Relaxed crystal structures

ScS (Fm-3m), relaxed in LDA:
{"group": "Fm-3m", "cell": {"a": 5.098}, "sites": [["Sc", "4a", 0, 0, 0], ["S", "4b", 0.5, 0.5, 0.5]]}

ScAu3 (Pm-3m), relaxed in r2SCAN:
{"group": "Pm-3m", "cell": {"a": 4.185}, "sites": [["Sc", "1a", 0, 0, 0], ["Au", "3c", 0, 0.5, 0.5]]}

ScRhAu2 (P4/mmm), relaxed in r2SCAN:
{"group": "P4/mmm", "cell": {"a": 3.965, "c": 4.226}, "sites": [["Sc", "1a", 0, 0, 0], ["Rh", "1c", 0.5, 0.5, 0], ["Au", "2e", 0, 0.5, 0.5]]}
